Relaxed surfaces of TiNb2S6 (P-3m1)

Miller indices refer to the conventional cell with roughly a = 3.4 Å, c = 17.9 Å. A slab's termination, or an adsorbate's site, needn't be the most stable one. Unless it was free, the lattice is the bulk crystal's, which may come from another functional.

A (0001) slab with H added as an adsorbate (HNb16S48Ti8), relaxed in RPBE with the first 48 atoms held:
73
Lattice="6.7112 0 0 0 11.6434 0 0 0 29.7437" pbc="T T F"
S 1.678 0.965 4.196
S 5.033 0.965 4.196
S 0 3.876 4.196
S 3.356 3.876 4.196
S 1.678 6.787 4.196
S 5.033 6.787 4.196
S 0 9.698 4.196
S 3.356 9.698 4.196
Ti 1.678 2.905 5.655
Ti 5.033 2.905 5.655
Ti 0 5.816 5.655
Ti 3.356 5.816 5.655
Ti 1.678 8.726 5.655
Ti 5.033 8.726 5.655
Ti 0 11.637 5.655
Ti 3.356 11.637 5.655
S 0 1.933 7.113
S 3.356 1.933 7.113
S 1.678 4.844 7.113
S 5.033 4.844 7.113
S 0 7.755 7.113
S 3.356 7.755 7.113
S 1.678 10.666 7.113
S 5.033 10.666 7.113
S 1.678 0.953 11.931
S 5.033 0.953 11.931
S 0 3.865 11.94
S 3.356 3.865 11.94
S 1.678 6.775 11.931
S 5.033 6.775 11.931
S 0 9.687 11.94
S 3.356 9.687 11.94
Nb 1.678 2.882 13.495
Nb 5.033 2.882 13.495
Nb 0 5.802 13.495
Nb 3.356 5.802 13.495
Nb 1.678 8.704 13.495
Nb 5.033 8.704 13.495
Nb 0 11.624 13.495
Nb 3.356 11.624 13.495
S 0 3.867 15.047
S 3.356 3.867 15.047
S 0 9.689 15.047
S 3.356 9.689 15.047
S 1.678 0.955 15.056
S 5.033 0.955 15.056
S 1.678 6.777 15.056
S 5.033 6.777 15.056
S 0.006 1.95 19.869
S 3.349 1.95 19.869
S 1.678 4.821 19.873
S 5.033 4.839 19.925
S 3.373 7.734 19.87
S 6.694 7.734 19.87
S 5.033 10.648 19.863
S 1.678 10.653 20.043
Nb 1.678 8.583 21.449
Nb 5.033 8.723 21.443
Nb 3.467 0.07 21.453
Nb 6.6 0.07 21.453
Nb 1.678 2.899 21.453
Nb 5.033 2.853 21.46
Nb 0.045 5.817 21.459
Nb 3.31 5.817 21.459
S 1.678 10.66 22.898
S 1.678 4.816 23.044
S 5.033 4.838 22.996
S 3.374 7.741 23.04
S 6.692 7.741 23.04
S 5.033 10.654 23.049
S 0.005 1.949 23.051
S 3.351 1.949 23.051
H 1.678 10.663 24.261

A (0001) slab with H added as an adsorbate (HNb16S48Ti8, net moment 1.2 μB), relaxed in RPBE with the first 48 atoms held:
73
Lattice="6.7112 0 0 0 11.6434 0 0 0 29.7437" pbc="T T F"
S 1.678 0.965 4.196
S 5.033 0.965 4.196
S 0 3.876 4.196
S 3.356 3.876 4.196
S 1.678 6.787 4.196
S 5.033 6.787 4.196
S 0 9.698 4.196
S 3.356 9.698 4.196
Ti 1.678 2.905 5.655
Ti 5.033 2.905 5.655
Ti 0 5.816 5.655
Ti 3.356 5.816 5.655
Ti 1.678 8.726 5.655
Ti 5.033 8.726 5.655
Ti 0 11.637 5.655
Ti 3.356 11.637 5.655
S 0 1.933 7.113
S 3.356 1.933 7.113
S 1.678 4.844 7.113
S 5.033 4.844 7.113
S 0 7.755 7.113
S 3.356 7.755 7.113
S 1.678 10.666 7.113
S 5.033 10.666 7.113
S 1.678 0.953 11.931
S 5.033 0.953 11.931
S 0 3.865 11.94
S 3.356 3.865 11.94
S 1.678 6.775 11.931
S 5.033 6.775 11.931
S 0 9.687 11.94
S 3.356 9.687 11.94
Nb 1.678 2.882 13.495
Nb 5.033 2.882 13.495
Nb 0 5.802 13.495
Nb 3.356 5.802 13.495
Nb 1.678 8.704 13.495
Nb 5.033 8.704 13.495
Nb 0 11.624 13.495
Nb 3.356 11.624 13.495
S 0 3.867 15.047
S 3.356 3.867 15.047
S 0 9.689 15.047
S 3.356 9.689 15.047
S 1.678 0.955 15.056
S 5.033 0.955 15.056
S 1.678 6.777 15.056
S 5.033 6.777 15.056
S 3.392 1.963 19.877
S 6.675 1.963 19.877
S 1.678 4.83 19.915
S 5.033 4.851 19.902
S 3.359 7.749 19.903
S 6.708 7.749 19.903
S 1.678 10.614 19.888
S 5.033 10.682 19.918
Nb 0.03 0.028 21.474
Nb 3.326 0.028 21.474
H 1.678 0.965 21.453
Nb 1.678 2.862 21.476
Nb 5.033 2.919 21.476
Nb 3.362 5.813 21.474
Nb 6.705 5.813 21.474
Nb 1.678 8.71 21.474
Nb 5.033 8.732 21.473
S 1.678 4.832 23.034
S 5.033 4.851 23.048
S 3.36 7.75 23.045
S 6.707 7.75 23.045
S 5.033 10.681 23.028
S 3.388 1.959 23.072
S 6.679 1.959 23.072
S 1.678 10.619 23.059
